Relaxed structures from a DFT study of Bi on Si's site at the Frank partial of interstitial type in Si (Fd-3m)

They can include metastable forms and reference structures, such as a clean host or a free molecule. Learned potentials proposed many of the starting structures, and made any amorphous part.

The defect in the dipole's cell (BiSi623, charge -1), relaxed in r2SCAN:
624
Lattice="20.0514 -20.3168 -0.0005 20.2121 20.3168 -0.0013 0 0 15.3992" pbc="T T T"
Si 25.352 -12.398 0.021
Si 18.63 -9.766 0.018
Si 14.112 -9.138 0.003
Si 20.878 -9.027 0.039
Si 14.134 -6.751 0.043
Si 25.553 6.791 0.037
Si 18.807 9.019 0.038
Si 25.59 9.179 0.001
Si 21.057 9.767 0.016
Si 14.343 12.397 0.021
Si 25.368 -10.055 0.058
Si 27.654 -9.528 0.103
Si 27.652 -7.147 0.118
Si 20.897 -6.681 0.078
Si 29.92 -6.575 0.133
Si 23.172 -6.01 0.098
Si 16.365 -5.888 0.067
Si 23.199 -3.643 0.137
Si 16.38 -3.511 0.117
Si 11.803 -2.803 0.119
Si 18.654 -2.738 0.127
Si 21.028 2.746 0.124
Si 27.909 3.185 0.074
Si 23.302 3.528 0.112
Si 16.451 3.606 0.138
Si 23.328 5.909 0.063
Si 16.498 5.981 0.099
Si 9.776 6.56 0.132
Si 18.778 6.668 0.076
Si 12.042 7.14 0.119
Si 12.041 9.52 0.103
Si 14.326 10.053 0.059
Si 29.946 -4.181 0.176
Si 25.482 -2.973 0.158
Si 25.239 -0.606 0.245
Si 18.699 -0.367 0.19
Si 20.967 0.375 0.188
Si 14.166 2.897 0.167
Si 9.757 4.164 0.176
Si 14.174 0.479 0.279
Si 11.916 -0.291 0.423
Bi 27.719 0.366 0.512
Si 8.306 -1.34 1.476
Si 31.365 1.336 1.483
Si 6.019 -1.138 1.6
Si 33.66 1.145 1.605
Si 35.862 -1.949 1.738
Si 33.755 -1.118 1.66
Si 5.956 1.123 1.657
Si 3.846 1.953 1.74
Si 37.81 1.98 1.735
Si 22.094 18.347 1.733
Si 19.746 -19.148 1.752
Si 17.551 -15.994 1.837
Si 6.401 -4.772 1.841
Si 8.517 -3.635 1.842
Si 31.172 3.647 1.838
Si 33.29 4.787 1.839
Si 22.141 16.004 1.835
Si 19.947 19.157 1.751
Si 24.115 -16.064 1.87
Si 19.747 -15.205 1.855
Si 26.439 -13.255 1.945
Si 13.061 -13.199 1.867
Si 19.742 -12.874 1.898
Si 15.246 -12.227 1.889
Si 21.979 -12.15 1.92
Si 15.257 -9.867 1.926
Si 10.804 -9.556 1.891
Si 17.487 -9.019 1.947
Si 10.867 -7.186 1.887
Si 33.336 -4.739 1.903
Si 35.631 -4.248 1.871
Si 6.36 4.737 1.899
Si 28.83 7.229 1.887
Si 22.206 9.028 1.945
Si 28.896 9.598 1.892
Si 24.434 9.886 1.924
Si 17.714 12.152 1.919
Si 24.447 12.244 1.886
Si 19.95 12.88 1.897
Si 26.632 13.219 1.866
Si 13.258 13.252 1.947
Si 19.945 15.212 1.854
Si 28.739 -10.445 2.031
Si 22 -9.815 1.961
Si 24.278 -9.193 1.987
Si 31.007 -7.506 2.044
Si 24.298 -6.832 2.022
Si 17.506 -6.656 1.989
Si 26.582 -6.218 2.047
Si 12.977 -6.013 1.971
Si 19.768 -5.889 2.008
Si 12.972 -3.583 2.034
Si 19.799 -3.526 2.049
Si 15.227 -2.727 2.049
Si 24.466 2.736 2.032
Si 19.881 3.529 2.047
Si 19.919 5.892 2.005
Si 26.708 6.075 1.975
Si 13.11 6.207 2.047
Si 22.181 6.665 1.986
Si 15.39 6.826 2.021
Si 8.692 7.494 2.042
Si 15.415 9.189 1.985
Si 17.692 9.817 1.96
Si 10.957 10.435 2.032
Si 26.61 -3.813 2.09
Si 22.083 -2.8 2.068
Si 22.08 -0.421 2.133
Si 17.564 0.424 2.124
Si 17.594 2.8 2.066
Si 10.792 3.157 2.136
Si 26.704 3.66 2.052
Si 13.07 3.802 2.082
Si 28.91 -3.238 2.169
Si 15.302 -0.335 2.177
Si 24.334 0.337 2.188
Si 10.879 0.721 2.423
Si 28.93 -0.874 2.66
Si 8.832 -0.069 3.338
Si 30.937 0.076 3.388
Si 5.042 -1.931 3.547
Si 34.645 1.942 3.55
Si 32.587 -1.599 3.594
Si 2.887 -1.161 3.648
Si 36.801 1.172 3.648
Si 7.157 1.594 3.577
Si 20.759 -18.345 3.681
Si 36.85 -1.143 3.667
Si 2.846 1.152 3.665
Si 18.935 18.353 3.681
Si 20.825 -16.003 3.776
Si 23.043 -15.267 3.798
Si 16.454 -15.225 3.768
Si 23.072 -12.953 3.842
Si 16.415 -12.902 3.81
Si 18.631 -12.1 3.827
Si 11.947 -10.223 3.816
Si 9.718 -6.534 3.802
Si 5.195 -4.22 3.757
Si 9.741 -4.148 3.79
Si 32.253 -3.88 3.825
Si 7.444 3.879 3.82
Si 29.956 4.169 3.788
Si 34.496 4.234 3.754
Si 29.979 6.56 3.799
Si 32.104 7.729 3.796
Si 27.749 10.253 3.817
Si 21.063 12.109 3.826
Si 27.804 12.614 3.796
Si 23.277 12.916 3.807
Si 16.622 12.956 3.842
Si 23.238 15.239 3.766
Si 16.651 15.27 3.799
Si 18.868 16.01 3.775
Si 25.352 -12.399 3.871
Si 25.368 -10.057 3.909
Si 18.637 -9.759 3.868
Si 14.102 -9.154 3.854
Si 20.887 -9.015 3.889
Si 14.128 -6.762 3.892
Si 20.913 -6.664 3.929
Si 23.193 -5.98 3.949
Si 16.359 -5.895 3.917
Si 23.333 5.903 3.911
Si 16.498 5.981 3.949
Si 18.777 6.668 3.927
Si 25.558 6.8 3.898
Si 18.806 9.019 3.888
Si 25.592 9.188 3.856
Si 21.056 9.767 3.866
Si 14.326 10.053 3.909
Si 14.343 12.396 3.873
Si 27.654 -9.529 3.953
Si 27.654 -7.148 3.971
Si 29.928 -6.593 3.995
Si 23.232 -3.605 3.989
Si 16.376 -3.516 3.968
Si 25.519 -2.9 4.02
Si 11.803 -2.803 3.969
Si 18.65 -2.741 3.979
Si 18.691 -0.37 4.046
Si 20.957 0.373 4.049
Si 21.034 2.745 3.973
Si 27.893 2.82 3.957
Si 14.165 2.897 4.017
Si 23.314 3.52 3.958
Si 16.451 3.606 3.988
Si 9.757 4.164 4.026
Si 9.776 6.56 3.982
Si 12.042 7.14 3.969
Si 12.041 9.52 3.954
Si 29.947 -4.207 4.057
Si 25.512 -0.48 4.12
Si 14.173 0.478 4.129
Si 11.914 -0.291 4.273
Si 27.771 0.295 4.32
Si 8.305 -1.34 5.326
Si 6.019 -1.138 5.449
Si 31.41 1.358 5.361
Si 33.761 -1.115 5.53
Si 5.956 1.123 5.507
Si 33.694 1.148 5.466
Si 19.744 -19.147 5.602
Si 35.865 -1.95 5.6
Si 3.846 1.952 5.59
Si 37.809 1.981 5.584
Si 22.093 18.348 5.583
Si 19.946 19.158 5.603
Si 24.115 -16.064 5.72
Si 17.551 -15.993 5.687
Si 19.748 -15.204 5.705
Si 13.062 -13.199 5.718
Si 19.744 -12.873 5.748
Si 15.247 -12.225 5.738
Si 10.802 -9.565 5.741
Si 10.864 -7.191 5.737
Si 6.399 -4.771 5.691
Si 35.633 -4.249 5.722
Si 8.515 -3.635 5.691
Si 31.178 3.656 5.692
Si 6.36 4.736 5.749
Si 33.294 4.79 5.69
Si 28.829 7.211 5.734
Si 28.893 9.587 5.739
Si 24.445 12.246 5.738
Si 19.949 12.881 5.747
Si 26.631 13.22 5.716
Si 19.945 15.213 5.704
Si 22.14 16.006 5.685
Si 26.439 -13.256 5.795
Si 21.98 -12.148 5.77
Si 15.258 -9.866 5.775
Si 22.002 -9.813 5.811
Si 24.28 -9.188 5.835
Si 17.489 -9.017 5.796
Si 17.51 -6.655 5.837
Si 12.975 -6.018 5.821
Si 33.337 -4.737 5.752
Si 26.718 6.036 5.814
Si 22.183 6.662 5.833
Si 22.206 9.026 5.793
Si 15.415 9.189 5.836
Si 17.691 9.817 5.81
Si 24.433 9.889 5.776
Si 17.714 12.153 5.769
Si 13.258 13.253 5.798
Si 28.74 -10.446 5.882
Si 31.009 -7.513 5.903
Si 24.303 -6.825 5.871
Si 26.585 -6.209 5.897
Si 19.772 -5.885 5.857
Si 26.621 -3.802 5.934
Si 12.97 -3.587 5.884
Si 19.805 -3.522 5.898
Si 22.091 -2.794 5.916
Si 15.225 -2.73 5.9
Si 24.464 2.737 5.891
Si 17.595 2.799 5.915
Si 19.884 3.528 5.895
Si 26.718 3.6 5.874
Si 13.07 3.801 5.932
Si 19.92 5.892 5.854
Si 13.109 6.206 5.897
Si 15.389 6.826 5.87
Si 8.692 7.493 5.892
Si 10.959 10.43 5.887
Si 28.899 -3.157 5.993
Si 22.116 -0.418 5.969
Si 15.298 -0.336 6.029
Si 24.382 0.343 6.019
Si 17.56 0.424 5.977
Si 10.791 3.157 5.985
Si 28.812 -0.714 6.307
Si 10.877 0.721 6.272
Si 8.831 -0.069 7.188
Si 30.865 0.077 7.207
Si 5.043 -1.929 7.397
Si 32.539 -1.589 7.435
Si 7.156 1.593 7.427
Si 34.66 1.946 7.411
Si 20.759 -18.344 7.531
Si 2.888 -1.161 7.498
Si 36.856 -1.142 7.524
Si 2.845 1.152 7.514
Si 36.813 1.172 7.504
Si 18.94 18.352 7.535
Si 20.826 -16.002 7.625
Si 23.044 -15.265 7.647
Si 16.455 -15.224 7.618
Si 5.194 -4.218 7.606
Si 9.738 -4.151 7.639
Si 29.95 4.172 7.638
Si 34.498 4.236 7.607
Si 32.104 7.731 7.645
Si 27.801 12.608 7.645
Si 23.236 15.243 7.615
Si 16.652 15.269 7.65
Si 18.868 16.009 7.626
Si 23.073 -12.952 7.691
Si 16.415 -12.901 7.659
Si 25.353 -12.396 7.72
Si 18.631 -12.099 7.677
Si 11.948 -10.223 7.667
Si 18.637 -9.758 7.718
Si 14.103 -9.153 7.703
Si 20.888 -9.014 7.738
Si 14.13 -6.761 7.742
Si 9.716 -6.538 7.652
Si 32.25 -3.876 7.672
Si 7.444 3.878 7.67
Si 29.979 6.56 7.651
Si 25.565 6.777 7.737
Si 18.806 9.02 7.737
Si 25.591 9.171 7.7
Si 21.056 9.766 7.715
Si 27.748 10.244 7.665
Si 21.063 12.108 7.675
Si 14.344 12.396 7.723
Si 23.275 12.922 7.656
Si 16.623 12.955 7.693
Si 25.369 -10.054 7.758
Si 27.655 -9.526 7.802
Si 27.654 -7.144 7.818
Si 20.914 -6.663 7.778
Si 29.919 -6.564 7.834
Si 23.194 -5.978 7.798
Si 16.362 -5.893 7.766
Si 23.236 -3.602 7.838
Si 16.378 -3.514 7.817
Si 11.801 -2.806 7.819
Si 18.654 -2.738 7.826
Si 21.035 2.745 7.824
Si 27.89 2.822 7.813
Si 23.312 3.523 7.812
Si 16.451 3.606 7.837
Si 23.333 5.904 7.762
Si 16.497 5.981 7.798
Si 9.776 6.558 7.831
Si 18.776 6.669 7.775
Si 12.042 7.136 7.82
Si 12.043 9.514 7.805
Si 14.326 10.053 7.759
Si 29.937 -4.166 7.881
Si 25.522 -2.894 7.865
Si 18.705 -0.367 7.889
Si 20.98 0.374 7.888
Si 14.165 2.897 7.866
Si 9.756 4.163 7.876
Si 25.509 -0.475 7.975
Si 14.168 0.478 7.978
Si 11.91 -0.292 8.123
Si 27.766 0.303 8.138
Si 8.306 -1.34 9.175
Si 31.388 1.354 9.188
Si 6.019 -1.138 9.3
Si 33.675 1.149 9.308
Si 35.846 -1.947 9.443
Si 33.735 -1.114 9.366
Si 5.955 1.123 9.357
Si 3.845 1.953 9.44
Si 37.817 1.982 9.438
Si 22.097 18.347 9.435
Si 19.75 -19.148 9.454
Si 17.554 -15.992 9.536
Si 6.399 -4.771 9.54
Si 8.516 -3.635 9.542
Si 31.175 3.654 9.539
Si 33.291 4.79 9.54
Si 22.141 16.006 9.536
Si 19.951 19.158 9.454
Si 24.115 -16.064 9.57
Si 19.75 -15.203 9.554
Si 26.439 -13.256 9.644
Si 13.061 -13.199 9.568
Si 19.745 -12.872 9.597
Si 15.246 -12.225 9.588
Si 21.981 -12.147 9.619
Si 15.257 -9.866 9.625
Si 10.803 -9.562 9.591
Si 17.488 -9.017 9.646
Si 10.866 -7.19 9.586
Si 33.334 -4.735 9.6
Si 35.63 -4.248 9.57
Si 6.36 4.736 9.598
Si 28.828 7.215 9.584
Si 22.205 9.028 9.643
Si 28.895 9.588 9.589
Si 24.431 9.891 9.616
Si 17.715 12.152 9.62
Si 24.444 12.247 9.582
Si 19.95 12.88 9.597
Si 26.631 13.22 9.565
Si 13.256 13.255 9.646
Si 19.946 15.212 9.554
Si 28.739 -10.446 9.73
Si 22.003 -9.812 9.66
Si 24.28 -9.188 9.684
Si 31.005 -7.506 9.738
Si 24.302 -6.825 9.719
Si 17.509 -6.655 9.687
Si 26.584 -6.209 9.745
Si 12.975 -6.017 9.67
Si 19.772 -5.886 9.705
Si 12.97 -3.585 9.733
Si 19.804 -3.523 9.747
Si 15.225 -2.729 9.748
Si 24.464 2.736 9.745
Si 19.881 3.529 9.744
Si 26.718 3.6 9.729
Si 19.918 5.893 9.703
Si 26.72 6.038 9.666
Si 13.11 6.205 9.748
Si 22.18 6.664 9.682
Si 15.39 6.826 9.72
Si 8.692 7.493 9.741
Si 15.415 9.189 9.685
Si 17.691 9.817 9.66
Si 10.957 10.434 9.729
Si 26.62 -3.801 9.779
Si 28.899 -3.156 9.839
Si 22.09 -2.795 9.764
Si 22.114 -0.42 9.82
Si 17.559 0.424 9.816
Si 17.594 2.799 9.764
Si 10.791 3.157 9.835
Si 13.07 3.8 9.782
Si 15.298 -0.336 9.873
Si 24.379 0.342 9.871
Si 28.814 -0.713 10.122
Si 10.877 0.721 10.123
Si 8.831 -0.069 11.038
Si 30.859 0.085 11.051
Si 5.045 -1.931 11.248
Si 32.53 -1.586 11.283
Si 2.891 -1.161 11.349
Si 36.805 1.172 11.349
Si 7.156 1.594 11.277
Si 34.652 1.946 11.252
Si 20.761 -18.345 11.383
Si 36.849 -1.143 11.364
Si 2.847 1.152 11.366
Si 18.935 18.353 11.38
Si 20.826 -16.002 11.475
Si 23.043 -15.266 11.497
Si 16.458 -15.223 11.466
Si 23.071 -12.953 11.541
Si 16.417 -12.9 11.508
Si 18.632 -12.099 11.526
Si 11.947 -10.221 11.518
Si 9.718 -6.532 11.501
Si 5.196 -4.221 11.457
Si 9.742 -4.147 11.489
Si 32.249 -3.876 11.521
Si 7.444 3.879 11.52
Si 29.952 4.178 11.485
Si 34.501 4.238 11.452
Si 29.979 6.565 11.5
Si 32.104 7.733 11.495
Si 25.592 9.192 11.541
Si 27.749 10.254 11.511
Si 21.064 12.108 11.525
Si 27.805 12.615 11.493
Si 23.278 12.916 11.507
Si 16.622 12.956 11.541
Si 23.238 15.238 11.466
Si 16.651 15.27 11.497
Si 18.868 16.009 11.474
Si 25.352 -12.399 11.57
Si 25.367 -10.057 11.607
Si 18.637 -9.758 11.567
Si 14.102 -9.152 11.553
Si 20.887 -9.015 11.588
Si 14.128 -6.761 11.592
Si 20.913 -6.664 11.627
Si 23.192 -5.981 11.647
Si 16.36 -5.895 11.615
Si 23.329 5.906 11.61
Si 16.498 5.981 11.648
Si 18.777 6.668 11.626
Si 25.553 6.805 11.57
Si 18.806 9.019 11.588
Si 21.056 9.767 11.565
Si 14.326 10.053 11.608
Si 14.342 12.396 11.57
Si 27.653 -9.53 11.651
Si 27.651 -7.15 11.665
Si 29.92 -6.581 11.675
Si 29.94 -4.192 11.713
Si 23.232 -3.606 11.685
Si 16.375 -3.516 11.666
Si 25.518 -2.9 11.711
Si 11.804 -2.802 11.669
Si 18.649 -2.741 11.674
Si 18.688 -0.37 11.732
Si 20.953 0.373 11.723
Si 21.029 2.745 11.672
Si 27.89 2.825 11.665
Si 14.165 2.896 11.716
Si 23.306 3.524 11.658
Si 16.451 3.606 11.687
Si 9.757 4.164 11.726
Si 9.776 6.56 11.681
Si 12.041 7.14 11.669
Si 12.041 9.521 11.652
Si 25.51 -0.479 11.824
Si 14.173 0.478 11.828
Si 11.915 -0.291 11.972
Si 27.767 0.298 11.96
Si 8.307 -1.339 13.026
Si 31.386 1.368 13.036
Si 6.02 -1.138 13.15
Si 33.742 -1.113 13.206
Si 5.957 1.123 13.207
Si 33.673 1.15 13.153
Si 19.744 -19.148 13.303
Si 35.851 -1.946 13.289
Si 3.847 1.953 13.291
Si 37.809 1.98 13.286
Si 22.095 18.346 13.282
Si 19.949 19.157 13.299
Si 24.115 -16.064 13.42
Si 17.55 -15.994 13.387
Si 19.747 -15.206 13.405
Si 13.068 -13.189 13.415
Si 19.742 -12.874 13.447
Si 15.251 -12.22 13.436
Si 10.801 -9.556 13.44
Si 10.866 -7.186 13.436
Si 6.402 -4.772 13.391
Si 33.336 -4.738 13.446
Si 35.631 -4.247 13.419
Si 8.517 -3.635 13.391
Si 31.19 3.672 13.38
Si 6.36 4.737 13.448
Si 33.303 4.8 13.385
Si 28.825 7.229 13.429
Si 28.892 9.597 13.436
Si 24.448 12.244 13.435
Si 19.95 12.88 13.446
Si 26.633 13.219 13.415
Si 19.945 15.212 13.404
Si 22.141 16.004 13.385
Si 26.439 -13.255 13.494
Si 21.978 -12.151 13.469
Si 15.26 -9.862 13.474
Si 21.999 -9.817 13.51
Si 24.276 -9.195 13.534
Si 17.489 -9.016 13.495
Si 17.508 -6.655 13.536
Si 12.976 -6.014 13.52
Si 26.683 3.678 13.523
Si 26.696 6.081 13.497
Si 22.181 6.665 13.532
Si 22.207 9.028 13.493
Si 15.415 9.189 13.535
Si 17.691 9.817 13.51
Si 24.436 9.886 13.47
Si 17.715 12.152 13.469
Si 13.256 13.253 13.494
Si 28.739 -10.445 13.58
Si 31.005 -7.503 13.59
Si 24.295 -6.834 13.569
Si 26.579 -6.223 13.593
Si 19.768 -5.889 13.555
Si 26.612 -3.82 13.618
Si 12.972 -3.584 13.584
Si 19.799 -3.525 13.595
Si 22.083 -2.801 13.611
Si 15.227 -2.728 13.598
Si 24.454 2.744 13.595
Si 17.594 2.799 13.615
Si 19.88 3.529 13.594
Si 13.07 3.801 13.631
Si 19.919 5.892 13.553
Si 13.11 6.207 13.596
Si 15.39 6.826 13.57
Si 8.692 7.494 13.591
Si 10.956 10.437 13.581
Si 28.902 -3.21 13.669
Si 22.073 -0.422 13.652
Si 15.301 -0.335 13.726
Si 24.319 0.341 13.681
Si 17.563 0.424 13.671
Si 10.792 3.157 13.685
Si 28.912 -0.792 13.846
Si 10.879 0.721 13.973
Si 8.833 -0.069 14.888
Si 30.886 0.054 14.876
Si 5.043 -1.931 15.097
Si 32.557 -1.601 15.131
Si 7.158 1.594 15.127
Si 34.643 1.942 15.104
Si 20.76 -18.345 15.231
Si 2.888 -1.162 15.198
Si 36.853 -1.143 15.211
Si 2.846 1.151 15.214
Si 36.8 1.172 15.2
Si 18.938 18.353 15.228
Si 20.825 -16.002 15.325
Si 23.043 -15.266 15.347
Si 16.453 -15.227 15.318
Si 5.196 -4.22 15.306
Si 9.742 -4.149 15.339
Si 34.495 4.233 15.305
Si 30.014 4.283 15.327
Si 30.01 6.64 15.347
Si 32.128 7.772 15.343
Si 27.805 12.61 15.345
Si 23.238 15.239 15.315
Si 16.65 15.27 15.347
Si 18.867 16.01 15.324
Si 23.071 -12.953 15.391
Si 16.412 -12.905 15.359
Si 18.627 -12.105 15.376
Si 11.961 -10.195 15.366
Si 9.717 -6.535 15.352
Si 32.256 -3.885 15.371
Si 7.444 3.879 15.37
Si 27.748 10.248 15.365
Si 21.064 12.109 15.375
Si 23.278 12.917 15.356
Si 16.622 12.956 15.391
